Relaxed structures from a DFT study of the I2 stacking fault on (0001) in a random wurtzite Ga0.25Al0.75N alloy

They can include metastable forms and reference structures, such as a clean host or a free molecule. Learned potentials proposed many of the starting structures, and made any amorphous part.

The alloy (54 Al, 18 Ga and 72 N atoms), relaxed in r2SCAN:
144
Lattice="9.3739 -5.412 0 0 10.824 0 1.5623 -0.902 15.155" pbc="T T T"
Ga 6.242 -1.803 0.302
Ga 9.375 -1.809 0.286
Al 1.558 0.89 0.291
Ga 4.683 0.916 0.29
Al 7.82 0.923 0.287
Al 3.122 3.603 0.288
Al 6.263 3.607 0.306
Al 9.382 3.607 0.295
Al 1.565 6.328 0.284
Al 4.675 6.314 0.301
Al 7.817 6.299 0.318
Al 3.106 9.013 0.28
N 6.276 -1.821 2.243
N 9.333 -1.832 2.231
N 1.563 0.898 2.195
N 4.693 0.945 2.239
N 7.817 0.903 2.192
N 3.124 3.561 2.174
N 6.301 3.589 2.195
N 9.377 3.615 2.196
N 7.811 6.309 2.216
N 1.556 6.354 2.183
N 4.677 6.358 2.193
N 3.08 9.006 2.176
Al 9.375 -3.626 2.813
Ga 4.67 -0.906 2.832
Al 7.809 -0.891 2.803
Al 3.114 1.795 2.825
Al 6.27 1.809 2.817
Al 9.371 1.819 2.799
Ga 1.56 4.51 2.816
Ga 4.698 4.506 2.817
Al 7.827 4.51 2.815
Al 3.115 7.225 2.808
Al 6.249 7.205 2.817
Al 1.554 9.926 2.807
N 9.416 -3.64 4.714
N 1.564 -0.895 4.719
N 7.807 -0.899 4.689
N 3.129 1.801 4.736
N 6.259 1.854 4.716
N 9.38 1.858 4.706
N 7.819 4.516 4.728
N 3.116 7.216 4.719
N 6.199 7.181 4.721
N 4.635 -0.923 4.779
N 1.606 4.484 4.768
N 4.693 4.506 4.781
Ga 7.807 -2.725 5.348
Al 4.688 2.702 5.35
Al 7.821 2.721 5.349
Al 3.136 5.421 5.336
Al 9.38 5.401 5.349
Al 1.57 8.135 5.337
Al 3.105 0.007 5.363
Ga 6.236 0.013 5.367
Ga 9.382 0.015 5.353
Al 1.568 2.69 5.355
Al 6.259 5.399 5.354
Al 4.67 8.107 5.355
N 3.124 5.422 7.216
N 1.566 8.173 7.243
N 4.688 -2.653 7.254
N 7.798 -2.711 7.314
N 3.118 0.012 7.268
N 6.25 0.001 7.328
N 9.327 -0.019 7.305
N 1.509 2.677 7.256
N 4.731 2.671 7.252
N 7.829 2.695 7.259
N 6.301 5.385 7.257
N 9.375 5.407 7.26
Al 7.828 -4.514 7.886
Al 3.125 -1.785 7.886
Al 6.247 -1.8 7.905
Al 9.358 -1.811 7.897
Al 1.556 0.892 7.881
Al 4.682 0.89 7.893
Al 7.802 0.907 7.906
Ga 3.122 3.597 7.868
Al 6.269 3.592 7.869
Al 9.374 3.613 7.881
Ga 1.554 6.33 7.894
Ga 4.703 6.324 7.881
N 7.857 -4.485 9.78
N 6.24 -1.809 9.805
N 9.338 -1.776 9.788
N 1.572 0.862 9.773
N 4.681 0.85 9.785
N 7.808 0.9 9.803
N 6.293 3.583 9.756
N 9.383 3.601 9.785
N 3.123 3.654 9.809
N 1.558 6.32 9.846
N 4.65 6.34 9.825
N 3.123 9.015 9.787
Al 4.679 -2.693 10.413
Al 7.805 -2.697 10.398
Al 3.122 -0.017 10.403
Al 6.251 -0.006 10.405
Al 9.367 0.009 10.411
Ga 1.549 2.7 10.424
Ga 4.695 2.694 10.412
Al 7.83 2.697 10.391
Al 3.116 5.428 10.433
Ga 6.258 5.415 10.404
Al 9.384 5.403 10.384
Al 1.569 8.123 10.405
N 9.414 -5.394 12.271
N 4.684 -2.702 12.313
N 7.81 -2.654 12.295
N 3.123 -0.01 12.305
N 6.243 0.005 12.312
N 9.379 0.007 12.31
N 7.815 2.669 12.28
N 3.123 5.409 12.329
N 6.214 5.43 12.341
N 1.61 8.095 12.301
N 1.558 2.705 12.379
N 4.644 2.68 12.352
Ga 7.825 -4.495 12.933
Al 3.132 -1.803 12.925
Al 6.239 -1.797 12.908
Al 9.369 -1.786 12.918
Al 1.575 0.894 12.928
Al 4.675 0.885 12.921
Al 7.814 0.891 12.913
Al 3.119 3.617 12.942
Ga 9.39 3.603 12.934
Al 1.564 6.31 12.925
Al 4.669 6.327 12.934
Ga 6.247 3.594 12.957
N 6.204 -1.822 14.802
N 9.367 -1.754 14.805
N 1.555 0.849 14.823
N 4.639 0.92 14.813
N 7.848 0.93 14.81
N 3.163 3.638 14.833
N 1.568 6.323 14.831
N 4.688 6.316 14.831
N 3.119 9.018 14.828
N 6.258 3.601 14.906
N 9.381 3.604 14.884
N 7.819 6.265 14.875

The alloy (54 Al, 18 Ga and 72 N atoms), relaxed in r2SCAN:
144
Lattice="9.3739 -5.412 0 0 10.824 0 -1.5623 -0.902 15.1552" pbc="T T T"
Al 7.821 -4.526 0.315
Al 3.105 -1.812 0.28
Ga 6.248 -1.804 0.3
Al 1.557 0.891 0.293
Ga 4.683 0.917 0.286
Al 7.819 0.92 0.289
Ga 0.003 3.604 0.288
Al 3.121 3.607 0.288
Al 6.262 3.608 0.306
Al 1.563 6.327 0.283
Al 4.677 6.316 0.304
Al 0.006 9.016 0.293
N 7.82 -4.519 2.211
N 3.08 -1.819 2.177
N 6.285 -1.822 2.241
N 1.562 0.898 2.199
N 4.691 0.948 2.233
N 7.812 0.897 2.196
N -0.036 3.579 2.233
N 3.122 3.571 2.174
N 6.298 3.589 2.195
N 1.552 6.354 2.179
N 4.683 6.364 2.199
N -0.002 9.018 2.194
Al 6.263 -3.62 2.815
Al 1.547 -0.903 2.798
Ga 4.675 -0.906 2.812
Al 7.815 -0.896 2.819
Al 0.002 1.788 2.824
Al 3.114 1.803 2.815
Al 6.266 1.809 2.816
Ga 1.559 4.516 2.827
Ga 4.698 4.511 2.823
Al 7.826 4.509 2.813
Al -0.008 7.224 2.802
Al 3.111 7.221 2.806
N 6.291 -3.643 4.716
N 1.512 -0.921 4.702
N 4.676 -0.909 4.747
N 7.854 -0.925 4.717
N 0.011 1.8 4.735
N 3.126 1.855 4.715
N 6.257 1.854 4.718
N 7.815 4.515 4.725
N -0.012 7.217 4.715
N 3.072 7.184 4.712
N 1.567 4.511 4.788
N 4.692 4.516 4.785
Al 7.82 -2.716 5.342
Al -0.009 0.003 5.349
Al 7.82 2.722 5.342
Al 0.004 5.422 5.329
Al 1.543 8.118 5.336
Ga 4.681 -2.741 5.361
Ga 3.096 0.011 5.364
Ga 6.265 0.009 5.357
Al 1.562 2.706 5.354
Al 4.693 2.711 5.358
Al 3.127 5.407 5.363
Al 6.263 5.401 5.36
N 7.762 -2.732 7.247
N 7.817 2.762 7.247
N -0.005 5.424 7.21
N 1.563 8.178 7.239
N 4.674 -2.717 7.323
N 0.001 0.012 7.257
N 3.12 0 7.326
N 6.207 -0.022 7.308
N 1.607 2.674 7.255
N 4.703 2.691 7.267
N 3.174 5.39 7.264
N 6.254 5.408 7.269
Al 7.811 -4.519 7.876
Al 3.121 -1.8 7.903
Al 6.235 -1.814 7.897
Al 1.557 0.892 7.893
Al 4.676 0.903 7.905
Ga 7.803 0.919 7.897
Ga -0.003 3.6 7.867
Al 3.144 3.594 7.872
Al 6.25 3.611 7.884
Ga 1.574 6.33 7.876
Al 4.704 6.307 7.894
Al 0.002 9.041 7.883
N 7.823 -4.55 9.77
N 3.114 -1.809 9.805
N 6.213 -1.778 9.788
N 1.556 0.851 9.785
N 4.682 0.898 9.803
N 7.807 0.908 9.848
N 3.167 3.584 9.759
N 6.258 3.6 9.787
N -0.002 3.656 9.808
N 1.523 6.343 9.822
N 4.732 6.337 9.785
N -0.002 9.016 9.785
Al 4.68 -2.697 10.398
Ga 7.799 -2.712 10.424
Al -0.002 -0.017 10.403
Al 3.125 -0.007 10.406
Al 6.242 0.007 10.411
Ga 1.569 2.695 10.412
Al 4.704 2.696 10.391
Al 7.819 2.712 10.406
Al -0.009 5.43 10.433
Ga 3.131 5.416 10.404
Al 6.262 5.403 10.384
Al 1.553 8.132 10.414
N 4.686 -2.653 12.295
N -0.002 -0.01 12.305
N 3.118 0.005 12.314
N 6.254 0.006 12.309
N 4.69 2.669 12.28
N 7.86 2.683 12.301
N -0.001 5.41 12.329
N 3.089 5.43 12.341
N 6.291 5.43 12.271
N 1.559 8.122 12.314
N 7.808 -2.707 12.377
N 1.519 2.68 12.352
Al 7.826 -4.517 12.928
Al 3.115 -1.798 12.909
Al 6.246 -1.786 12.917
Al 1.55 0.886 12.922
Al 4.689 0.891 12.913
Al 7.813 0.898 12.924
Al -0.006 3.617 12.941
Ga 6.265 3.602 12.933
Al 1.545 6.327 12.935
Ga 4.701 6.328 12.932
Al 0.007 9.021 12.927
Ga 3.123 3.595 12.957
N 7.806 -4.562 14.822
N 3.081 -1.823 14.804
N 6.245 -1.754 14.803
N 1.513 0.922 14.814
N 4.724 0.93 14.81
N 7.816 0.909 14.83
N 0.038 3.639 14.832
N 1.563 6.315 14.833
N -0.006 9.018 14.831
N 3.133 3.603 14.906
N 6.256 3.603 14.883
N 4.696 6.264 14.875

The alloy (54 Al, 18 Ga and 72 N atoms), relaxed in r2SCAN:
144
Lattice="9.3739 -5.412 0 0 10.824 0 0 1.804 15.1549" pbc="T T T"
Ga 6.245 -1.801 0.306
Al 1.553 0.89 0.29
Ga 4.678 0.913 0.286
Al 7.821 0.918 0.286
Ga 0.003 3.605 0.289
Al 3.121 3.606 0.291
Al 6.262 3.607 0.305
Al 1.568 6.326 0.283
Al 4.679 6.318 0.301
Al 7.818 6.301 0.315
Al 0.007 9.016 0.296
Al 3.105 9.013 0.281
N 6.28 -1.815 2.249
N 9.338 -1.829 2.234
N 1.552 0.896 2.193
N 4.682 0.94 2.232
N 7.817 0.895 2.19
N 3.122 3.566 2.18
N 6.299 3.586 2.195
N 7.814 6.312 2.211
N 1.565 6.352 2.179
N 4.689 6.367 2.193
N 0 9.017 2.199
N 3.078 9.005 2.177
Al 9.371 -3.62 2.822
Ga 4.667 -0.907 2.835
Al 7.815 -0.893 2.824
Al 3.103 1.794 2.814
Al 6.263 1.8 2.795
Ga 1.561 4.516 2.833
Ga 4.7 4.515 2.813
Al 7.826 4.513 2.806
Al 0 7.216 2.793
Al 3.122 7.223 2.808
Al 6.26 7.212 2.825
Al 1.548 9.923 2.804
N 7.851 -0.925 4.723
N 0.003 1.809 4.73
N 3.07 1.784 4.714
N 6.246 1.797 4.682
N 7.822 4.561 4.712
N 0.043 7.186 4.698
N 3.13 7.212 4.72
N 6.256 7.219 4.735
N 1.552 9.923 4.716
N 4.63 -0.934 4.786
N 1.573 4.513 4.795
N 4.696 4.56 4.766
Al 7.818 -2.714 5.35
Ga 7.825 2.712 5.338
Al 1.571 8.12 5.309
Al 0.009 10.839 5.343
Al 3.096 0.003 5.357
Ga 6.246 -0.018 5.367
Al 1.551 2.707 5.362
Ga 4.669 2.706 5.357
Al 0.003 5.409 5.356
Al 3.129 5.424 5.362
Al 6.267 5.426 5.361
Al 4.689 8.094 5.355
N 1.561 8.123 7.194
N 0.005 10.878 7.248
N 7.813 -2.71 7.261
N 6.235 -0.005 7.327
N 9.32 -0.023 7.256
N 3.119 0.06 7.254
N 1.561 2.715 7.268
N 4.686 2.701 7.322
N 7.768 2.682 7.294
N 3.172 5.384 7.261
N 6.271 5.4 7.268
N 4.735 8.085 7.258
Al 6.263 -1.811 7.888
Al 9.37 -1.812 7.877
Al 1.561 0.923 7.892
Al 4.681 0.905 7.908
Al 7.795 0.895 7.901
Al 3.122 3.597 7.891
Al 6.241 3.608 7.9
Ga 9.367 3.62 7.887
Ga 1.56 6.305 7.869
Al 4.711 6.297 7.877
Al 7.814 6.319 7.885
Ga 3.136 9.03 7.872
N 6.294 -1.78 9.781
N 1.559 0.899 9.791
N 4.676 0.897 9.807
N 7.775 0.931 9.79
N 0.01 3.569 9.771
N 3.12 3.557 9.784
N 6.246 3.604 9.8
N 9.37 3.613 9.842
N 4.732 6.29 9.762
N 7.822 6.308 9.788
N 1.56 6.363 9.809
N 3.085 9.047 9.819
Al 7.823 -2.714 10.384
Al 3.115 0.013 10.413
Al 6.242 0.01 10.397
Ga 9.361 -0.004 10.423
Al 1.56 2.691 10.403
Al 4.689 2.7 10.406
Al 7.805 2.715 10.411
Ga 3.132 5.401 10.412
Al 6.269 5.402 10.391
Al 1.554 8.136 10.433
Ga 4.694 8.122 10.404
Al 0.007 10.828 10.406
N 7.853 -2.688 12.271
N 3.122 0.003 12.313
N 6.248 0.053 12.293
N 1.56 2.696 12.305
N 4.681 2.711 12.314
N 7.817 2.713 12.31
N 6.253 5.374 12.281
N 1.561 8.116 12.329
N 4.652 8.136 12.341
N 0.048 10.799 12.301
N 9.371 0 12.377
N 3.082 5.386 12.352
Ga 6.263 -1.788 12.932
Al 1.569 0.902 12.925
Al 4.677 0.908 12.907
Al 7.807 0.919 12.916
Al 0.013 3.602 12.928
Al 3.112 3.592 12.922
Al 6.251 3.597 12.915
Al 1.557 6.323 12.941
Ga 7.828 6.309 12.934
Al 0.002 9.016 12.926
Al 3.107 9.033 12.934
Ga 4.685 6.301 12.957
N 9.366 -1.854 14.821
N 1.556 0.899 14.829
N 4.642 0.882 14.802
N 7.806 0.951 14.802
N 3.073 3.627 14.814
N 6.285 3.635 14.812
N 1.601 6.344 14.832
N 0.007 9.026 14.832
N 3.127 9.022 14.831
N 4.695 6.308 14.907
N 7.819 6.31 14.885
N 6.259 8.974 14.873

The alloy (54 Al, 18 Ga and 72 N atoms), relaxed in r2SCAN:
144
Lattice="9.3739 -5.412 0 0 10.824 0 -1.5623 0.902 15.1549" pbc="T T T"
Ga 6.247 -1.804 0.304
Al 1.555 0.889 0.294
Ga 4.68 0.917 0.29
Al 7.822 0.921 0.292
Ga 0.005 3.603 0.287
Al 3.12 3.606 0.288
Al 6.26 3.609 0.306
Al 1.568 6.327 0.285
Al 4.676 6.315 0.303
Al 7.819 6.298 0.317
Al 0.008 9.018 0.299
Al 3.106 9.012 0.283
N 6.283 -1.822 2.246
N 1.556 0.896 2.199
N 4.685 0.948 2.237
N 7.818 0.901 2.2
N -0.036 3.577 2.231
N 3.118 3.567 2.173
N 6.293 3.591 2.194
N 7.814 6.304 2.213
N 1.564 6.355 2.183
N 4.682 6.361 2.196
N 0.003 9.024 2.202
N 3.083 9.007 2.177
Ga 4.677 -0.904 2.825
Al 7.817 -0.896 2.816
Al -0.004 1.784 2.823
Al 3.104 1.801 2.82
Al 6.263 1.81 2.81
Ga 1.557 4.514 2.827
Ga 4.69 4.509 2.821
Al 7.821 4.507 2.813
Al 0.003 7.226 2.8
Al 3.122 7.228 2.813
Al 6.258 7.203 2.82
Al 1.556 9.923 2.809
N 1.566 -0.899 4.714
N 7.856 -0.924 4.701
N -0.004 1.787 4.724
N 3.07 1.832 4.713
N 6.247 1.853 4.697
N 7.81 4.505 4.716
N 0.049 7.243 4.699
N 3.131 7.221 4.716
N 6.251 7.158 4.714
N 4.655 -0.919 4.759
N 1.563 4.514 4.777
N 4.672 4.513 4.774
Al 1.553 0.893 5.335
Ga 7.824 0.911 5.329
Al 0.012 3.583 5.334
Al 6.246 3.628 5.337
Al 1.577 6.321 5.32
Al 4.68 6.318 5.34
Al 7.815 6.298 5.333
Al 0.002 9.032 5.307
Al 3.108 9.014 5.34
Ga 6.262 -1.823 5.356
Ga 4.672 0.924 5.358
Al 3.116 3.609 5.355
N 3.171 -1.776 7.241
N 1.566 0.888 7.246
N 0.004 3.543 7.237
N 6.194 3.641 7.24
N 1.607 6.297 7.216
N 7.807 6.308 7.245
N -0.009 9.068 7.206
N 6.265 -1.804 7.315
N 4.68 0.913 7.316
N 7.769 0.883 7.272
N 3.119 3.598 7.261
N 4.69 6.331 7.252
Al 4.698 -2.7 7.875
Al 7.819 -2.725 7.875
Al -0.003 0.013 7.868
Al 3.12 0.004 7.885
Al 6.231 -0.003 7.896
Al 1.57 2.682 7.867
Al 4.675 2.714 7.89
Ga 7.793 2.725 7.879
Ga 0.008 5.393 7.86
Al 3.145 5.403 7.854
Al 6.245 5.427 7.869
Ga 1.564 8.131 7.862
N 3.173 5.388 9.747
N 7.828 -2.753 9.773
N 4.732 -2.675 9.776
N 3.114 -0.006 9.796
N 6.208 0.031 9.792
N 1.565 2.644 9.769
N 4.685 2.704 9.796
N 7.803 2.713 9.843
N 6.259 5.409 9.782
N 0.003 5.457 9.807
N 1.518 8.146 9.816
N -0.002 10.817 9.778
Al 6.26 -3.614 10.391
Al 1.553 -0.89 10.416
Al 4.678 -0.89 10.409
Ga 7.8 -0.909 10.419
Al 0.004 1.783 10.408
Al 3.131 1.795 10.413
Al 6.241 1.815 10.421
Ga 1.575 4.492 10.403
Al 4.707 4.502 10.396
Al 7.817 4.516 10.41
Al -0.012 7.232 10.433
Ga 3.13 7.222 10.397
N 6.289 -3.589 12.276
N 1.56 -0.897 12.315
N 4.684 -0.849 12.301
N 0.001 1.793 12.307
N 3.12 1.808 12.318
N 6.254 1.812 12.317
N 1.52 4.482 12.347
N 4.69 4.472 12.284
N 7.86 4.487 12.305
N -0.003 7.214 12.33
N 3.088 7.234 12.336
N 7.807 -0.903 12.376
Ga 4.698 -2.692 12.935
Al 7.826 -2.713 12.928
Al 0.007 0 12.929
Al 3.114 0.006 12.913
Al 6.246 0.018 12.92
Al 1.551 2.69 12.923
Al 4.69 2.695 12.919
Al 7.814 2.703 12.929
Al -0.005 5.42 12.937
Ga 6.265 5.407 12.936
Al 1.545 8.131 12.933
Ga 3.121 5.399 12.954
N 7.805 -2.759 14.822
N 3.081 -0.019 14.807
N 6.245 0.05 14.807
N 1.512 2.725 14.815
N 4.723 2.734 14.816
N 7.818 2.714 14.836
N 0.038 5.443 14.829
N 1.565 8.12 14.831
N -0.005 10.821 14.832
N 3.132 5.406 14.904
N 6.256 5.406 14.887
N 4.695 8.068 14.876

The alloy (54 Al, 18 Ga and 72 N atoms), relaxed in r2SCAN:
144
Lattice="9.3739 -5.412 0 0 10.824 0 0 -1.804 15.1546" pbc="T T T"
Al 7.819 -4.526 0.317
Al 3.106 -1.812 0.283
Ga 6.246 -1.803 0.305
Al 1.555 0.889 0.294
Ga 4.68 0.916 0.29
Al 7.821 0.921 0.291
Ga 0.004 3.604 0.289
Al 3.12 3.607 0.288
Al 6.262 3.609 0.306
Al 1.568 6.327 0.285
Al 4.677 6.315 0.303
Al 0.008 9.017 0.298
N 7.816 -4.52 2.214
N 3.082 -1.819 2.177
N 6.282 -1.821 2.246
N 9.336 -1.832 2.234
N 1.556 0.894 2.199
N 4.686 0.946 2.237
N 7.816 0.902 2.197
N 3.119 3.569 2.175
N 6.298 3.591 2.194
N 1.562 6.355 2.183
N 4.684 6.361 2.196
N 0.002 9.023 2.199
Al 6.26 -3.62 2.819
Al 9.371 -3.626 2.822
Al 1.554 -0.905 2.81
Ga 4.673 -0.906 2.828
Al 7.813 -0.891 2.817
Al 3.105 1.8 2.815
Al 6.262 1.81 2.811
Ga 1.558 4.517 2.828
Ga 4.696 4.509 2.819
Al 7.826 4.507 2.817
Al 0 7.226 2.8
Al 3.121 7.226 2.814
N 6.258 -3.662 4.711
N 1.562 -0.906 4.714
N 7.845 -0.914 4.703
N 0.001 1.794 4.721
N 3.071 1.83 4.707
N 6.244 1.854 4.698
N 7.82 4.508 4.722
N 0.041 7.242 4.696
N 3.131 7.213 4.717
N 4.643 -0.925 4.763
N 1.564 4.518 4.781
N 4.685 4.513 4.772
Al 7.823 -4.52 5.331
Al 3.099 -1.822 5.348
Al 1.554 0.889 5.323
Ga 7.818 0.917 5.344
Al 0.005 3.593 5.325
Al 3.125 3.611 5.335
Al 6.258 3.628 5.342
Al 1.568 6.326 5.323
Al 4.688 6.319 5.333
Al 0.004 9.024 5.327
Ga 6.255 -1.822 5.359
Ga 4.67 0.919 5.356
N 7.826 -4.509 7.244
N 9.329 -1.83 7.219
N 1.567 0.838 7.228
N 3.173 3.584 7.226
N 9.367 3.602 7.241
N 4.738 6.349 7.238
N 1.553 6.363 7.217
N 3.12 -1.817 7.255
N 6.244 -1.8 7.317
N 4.68 0.897 7.314
N 7.755 0.931 7.296
N 6.259 3.621 7.253
Al 4.68 -2.7 7.888
Al 7.8 -2.717 7.878
Al 0 -0.014 7.857
Al 3.123 -0.023 7.874
Al 6.234 -0.004 7.905
Ga 9.361 0.001 7.88
Ga 1.565 2.689 7.852
Al 4.713 2.704 7.868
Al 7.809 2.723 7.881
Ga 3.133 5.426 7.86
Al 6.268 5.423 7.86
Al 1.553 8.131 7.875
N 4.674 -2.709 9.798
N 7.774 -2.678 9.777
N 3.121 -0.06 9.776
N 0.012 -0.043 9.759
N 6.245 -0.007 9.809
N 9.367 0 9.843
N 4.739 2.688 9.758
N 7.821 2.705 9.791
N 1.563 2.752 9.8
N 3.083 5.442 9.815
N 6.299 5.447 9.764
N 1.555 8.112 9.783
Al 6.242 -3.594 10.402
Ga 9.362 -3.614 10.415
Al 1.56 -0.921 10.407
Al 4.688 -0.911 10.419
Al 7.805 -0.897 10.42
Ga 3.136 1.79 10.403
Al 6.27 1.795 10.402
Al 1.554 4.525 10.433
Ga 4.697 4.522 10.397
Al 7.822 4.507 10.39
Al 0.004 7.218 10.411
Al 3.113 7.23 10.416
N 6.248 -3.554 12.297
N 1.56 -0.912 12.307
N 4.68 -0.898 12.322
N 7.817 -0.897 12.316
N 3.083 1.776 12.347
N 6.253 1.765 12.288
N 1.562 4.507 12.33
N 4.653 4.53 12.336
N 7.852 4.53 12.274
N 0.048 7.19 12.306
N 3.122 7.22 12.316
N 9.37 -3.609 12.373
Al 4.677 -2.701 12.913
Al 7.809 -2.69 12.92
Al 0.013 -0.006 12.929
Al 3.111 -0.015 12.924
Al 6.252 -0.012 12.919
Al 1.557 2.714 12.937
Ga 7.828 2.701 12.936
Al 0.003 5.406 12.929
Al 3.108 5.424 12.933
Ga 6.262 5.428 12.935
Al 1.569 8.118 12.928
Ga 4.683 2.694 12.954
N 9.367 -5.464 14.823
N 4.643 -2.726 14.806
N 7.807 -2.657 14.806
N 3.073 0.019 14.816
N 6.286 0.027 14.815
N 1.6 2.737 14.83
N 0.007 5.419 14.835
N 3.127 5.414 14.831
N 1.557 8.115 14.831
N 4.695 2.701 14.904
N 7.82 2.701 14.885
N 6.258 5.363 14.876

The alloy (54 Al, 18 Ga and 72 N atoms), relaxed in r2SCAN:
144
Lattice="9.3739 -5.412 0 0 10.824 0 1.5623 0.902 15.1553" pbc="T T T"
Ga 6.248 -1.803 0.304
Ga 9.378 -1.809 0.288
Al 1.555 0.89 0.293
Ga 4.681 0.917 0.289
Al 7.822 0.921 0.292
Al 3.12 3.606 0.287
Al 6.261 3.608 0.307
Al 9.381 3.606 0.298
Al 1.567 6.327 0.285
Al 4.676 6.315 0.304
Al 7.82 6.298 0.317
Al 3.106 9.012 0.283
N 6.286 -1.82 2.246
N 9.339 -1.833 2.232
N 1.555 0.896 2.198
N 4.687 0.947 2.236
N 7.818 0.901 2.198
N 3.119 3.566 2.173
N 6.297 3.588 2.194
N 9.374 3.612 2.199
N 7.817 6.305 2.214
N 1.562 6.355 2.183
N 4.682 6.36 2.198
N 3.08 9.007 2.179
Al 9.37 -3.623 2.826
Ga 4.676 -0.905 2.823
Al 7.819 -0.892 2.818
Al 3.105 1.798 2.817
Al 6.265 1.807 2.813
Al 9.375 1.816 2.8
Ga 1.559 4.514 2.827
Ga 4.693 4.504 2.819
Al 7.822 4.508 2.815
Al 3.119 7.226 2.813
Al 6.26 7.205 2.816
Al 1.551 9.924 2.808
N 9.372 -3.613 4.728
N 7.86 -0.915 4.704
N 3.073 1.824 4.709
N 6.251 1.846 4.701
N 9.417 1.836 4.697
N 7.809 4.511 4.718
N 3.125 7.215 4.718
N 6.253 7.163 4.708
N 1.553 9.927 4.713
N 4.65 -0.927 4.758
N 1.57 4.514 4.776
N 4.679 4.503 4.771
Ga 6.265 -1.819 5.349
Al 9.391 -1.816 5.344
Al 1.55 0.895 5.334
Al 3.122 3.601 5.345
Al 6.253 3.621 5.342
Al 9.367 3.621 5.32
Al 1.566 6.321 5.321
Al 4.684 6.313 5.319
Al 7.818 6.307 5.331
Al 3.095 9.012 5.328
Ga 4.674 0.915 5.357
Ga 7.828 0.915 5.352
N 1.558 0.893 7.246
N 3.132 3.546 7.245
N 9.313 3.638 7.228
N 1.515 6.296 7.216
N 4.729 6.3 7.215
N 7.819 6.325 7.245
N 3.109 9.065 7.22
N 6.305 -1.776 7.302
N 9.389 -1.808 7.254
N 4.691 0.896 7.315
N 7.806 0.909 7.31
N 6.244 3.603 7.252
Al 6.269 5.407 7.849
Al 7.84 -2.707 7.876
Al 3.116 0.01 7.883
Al 6.253 0.009 7.908
Al 9.362 -0.011 7.875
Al 1.566 2.689 7.864
Al 4.696 2.697 7.882
Al 7.796 2.712 7.882
Ga 3.124 5.402 7.852
Al 9.37 5.419 7.867
Ga 1.534 8.126 7.874
Ga 4.686 8.131 7.872
N 6.297 5.391 9.744
N 7.865 -2.678 9.777
N 3.118 -0.008 9.79
N 6.242 -0.003 9.814
N 9.334 0.027 9.775
N 1.576 2.659 9.765
N 4.689 2.653 9.781
N 7.806 2.703 9.791
N 9.382 5.405 9.78
N 3.123 5.461 9.8
N 1.549 8.12 9.837
N 4.64 8.147 9.825
Al 9.388 -3.619 10.392
Al 4.677 -0.888 10.422
Al 7.807 -0.893 10.408
Al 3.127 1.785 10.408
Al 6.254 1.798 10.419
Al 9.363 1.81 10.414
Ga 1.55 4.503 10.414
Ga 4.697 4.501 10.404
Al 7.829 4.501 10.393
Al 3.11 7.233 10.434
Ga 6.257 7.224 10.396
Al 1.565 9.923 10.411
N 9.416 -3.591 12.276
N 4.685 -0.897 12.321
N 7.812 -0.85 12.301
N 3.125 1.794 12.308
N 6.245 1.81 12.322
N 9.378 1.81 12.312
N 4.645 4.485 12.348
N 7.815 4.472 12.281
N 3.121 7.214 12.33
N 6.215 7.235 12.336
N 1.61 9.896 12.305
N 1.559 4.509 12.372
Ga 7.825 -2.693 12.935
Al 3.131 0 12.929
Al 6.241 0.006 12.913
Al 9.373 0.017 12.92
Al 1.577 2.7 12.928
Al 4.675 2.692 12.923
Al 7.815 2.695 12.919
Al 3.119 5.421 12.938
Ga 9.39 5.405 12.936
Al 1.564 8.113 12.929
Al 4.67 8.13 12.934
Ga 6.246 5.4 12.954
N 3.119 -0.003 14.832
N 6.206 -0.019 14.808
N 9.371 0.05 14.806
N 1.555 2.654 14.822
N 4.636 2.725 14.815
N 7.849 2.734 14.815
N 3.163 5.443 14.83
N 1.569 8.125 14.835
N 4.69 8.119 14.833
N 6.257 5.406 14.905
N 9.381 5.407 14.886
N 7.82 8.068 14.877
